Relaxed structures: AgInGa4Te8

The amount of Cd in AgInGa4Te8 was varied, by putting it in place of one Ga atom (site 2 of 3) in cells of 28 and 14 atoms. In each cell the atoms and the lattice relaxed.

Cd substituting for Ga (site 2 of 3) in AgInGa4Te8 (C2), 12.5% Cd, spin-polarized, relaxed in r2SCAN (VASP):
28
Lattice="-8.7819 0 0.0393 4.3027 -6.0018 8.6734 4.3027 6.0018 8.6734" pbc="T T T"
Ga -0.044 -0.119 4.346
Te 1.999 1.624 4.279
In -4.435 0.036 4.366
Te -2.088 1.624 4.414
Ga -2.097 -2.969 6.538
Te 0.101 -1.572 6.499
Te -4.258 4.172 6.548
Ga 2.243 2.98 6.611
Te -0.093 4.365 6.626
Te -4.459 -1.626 6.665
Te 2.081 -4.418 8.54
Ga -0.072 -5.889 8.669
Te -2.225 -4.409 8.726
Ga 4.286 0.113 8.697
Te -2.342 1.592 8.679
Ag -0.105 -0.047 8.792
Te 2.134 1.584 8.827
Te 4.307 -1.636 10.74
Te -0.108 4.376 10.741
Ga 1.971 -3.022 10.756
Te -0.309 -1.83 10.858
Ga -2.47 3.033 10.868
Te 4.114 4.43 10.867
Te 2.014 1.741 12.906
Cd -0.132 -0.1 13.039
In 4.259 0.082 13.02
Te 6.504 1.741 13.134
Ag -0.16 -0.047 17.287

Cd substituting for Ga (site 2 of 3) in AgInGa4Te8 (C2), 12.5% Cd, spin-polarized, relaxed in PBEsol (VASP):
28
Lattice="-8.5945 0 0.0218 4.2274 -5.9626 8.5079 4.2274 5.9626 8.5079" pbc="T T T"
Te 1.959 1.651 4.133
Ga -0.035 -0.125 4.259
In -4.332 0.039 4.27
Te -2.029 1.651 4.386
Ga -2.053 -2.959 6.415
Te 0.168 -1.596 6.394
Te -4.103 4.125 6.415
Te -4.427 -1.651 6.526
Ga 2.196 2.958 6.486
Te -0.157 4.303 6.492
Te 2.072 -4.354 8.291
Te -2.241 1.61 8.417
Ga -0.06 -5.853 8.495
Ga 4.217 0.109 8.532
Te -2.196 -4.352 8.631
Ag -0.081 -0.046 8.619
Te 2.085 1.608 8.736
Ga 1.962 -3.005 10.541
Te 4.314 -1.66 10.535
Te -0.01 4.312 10.522
Te -0.334 -1.837 10.634
Ga -2.384 3.003 10.633
Te 3.989 4.367 10.632
Te 1.98 1.766 12.591
Cd -0.105 -0.1 12.778
In 4.192 0.086 12.767
Te 6.404 1.766 12.944
Ag -0.129 -0.046 16.938

Cd substituting for Ga (site 2 of 3) in AgInGa4Te8 (C2), 25% Cd, spin-polarized, relaxed in r2SCAN (VASP):
14
Lattice="4.4192 -6.0712 -0.0196 4.4192 6.0712 -0.0196 -0.0889 0 8.6227" pbc="T T T"
Ga 4.419 0.081 -0.02
Ag 4.419 6.05 -0.02
Te 2.26 1.563 0.072
Te 4.372 -1.66 2.031
Ga 6.428 3.047 2.061
Te 4.178 4.321 2.073
Te 2.131 1.751 4.207
In 4.375 0.078 4.292
Cd 4.375 6.003 4.292
Te 6.618 1.751 4.377
Ga 2.322 3.047 6.523
Te 4.572 4.321 6.51
Te 4.378 -1.66 6.553
Te 6.49 1.563 8.511

Cd substituting for Ga (site 2 of 3) in AgInGa4Te8 (C2), 25% Cd, spin-polarized, relaxed in PBEsol (VASP):
14
Lattice="4.3186 -6.0314 -0.0116 4.3186 6.0314 -0.0116 -0.072 0 8.4484" pbc="T T T"
Ga 4.319 0.085 -0.012
Ag 4.319 6.002 -0.012
Te 2.179 1.586 0.147
Te 4.354 -1.682 1.996
Ga 6.295 3.021 2.034
Te 4.027 4.269 2.033
Te 2.075 1.774 4.051
In 4.283 0.078 4.213
Cd 4.283 5.958 4.213
Te 6.491 1.774 4.374
Te 4.211 -1.682 6.429
Ga 2.27 3.021 6.391
Te 4.538 4.269 6.392
Te 6.386 1.586 8.278
